Relaxed surfaces of TbThSe2 (R-3m)

Miller indices refer to the conventional cell with roughly a = 4.1 Å, c = 19.9 Å. A slab's termination, or an adsorbate's site, needn't be the most stable one. Unless it was free, the lattice is the bulk crystal's, which may come from another functional.

A (10-17) slab (28 Se, 14 Tb and 14 Th atoms), relaxed in PBEsol:
56
Lattice="3.9784 0 0 0 21.3931 0 0 0 31.5293" pbc="T T F"
Se 1.989 18.999 8.031
Se 0 8.299 8.345
Tb 0 20.953 8.297
Se 0 4.232 9.223
Th 1.989 6.388 9.16
Th 0 17.216 9.199
Se 1.989 15.033 9.44
Tb 1.989 2.441 10.126
Tb 0 13.183 10.339
Se 1.989 11.195 10.372
Se 0 0.553 10.825
Th 0 9.155 11.15
Th 1.989 19.777 11.124
Se 1.989 7.112 11.93
Se 0 17.758 12.002
Tb 0 5.098 12.082
Tb 1.989 15.768 12.318
Se 1.989 3.185 12.829
Se 0 13.875 12.936
Th 1.989 11.753 13.422
Th 0 1.154 13.657
Se 0 9.671 14.069
Se 1.989 20.394 14.066
Tb 1.989 7.732 14.69
Tb 0 18.476 14.74
Se 0 5.737 14.929
Se 1.989 16.504 15.144
Th 1.989 3.715 15.765
Th 0 14.411 15.765
Se 1.989 12.319 16.386
Se 0 1.693 16.6
Tb 0 10.347 16.79
Tb 1.989 21.091 16.839
Se 1.989 8.428 17.463
Se 0 19.152 17.46
Th 0 6.276 17.873
Th 1.989 17.07 18.108
Se 0 14.948 18.593
Se 1.989 4.245 18.701
Tb 1.989 13.055 19.211
Tb 0 2.332 19.447
Se 0 11.065 19.527
Se 1.989 0.318 19.6
Th 1.989 9.046 20.405
Th 0 19.667 20.379
Se 0 6.876 20.704
Tb 0 15.639 21.19
Se 1.989 17.628 21.157
Tb 1.989 4.989 21.404
Se 1.989 13.789 22.089
Se 0 3.198 22.306
Th 0 11.607 22.33
Th 1.989 1.041 22.37
Tb 0 7.87 23.232
Se 0 20.524 23.184
Se 1.989 9.824 23.498
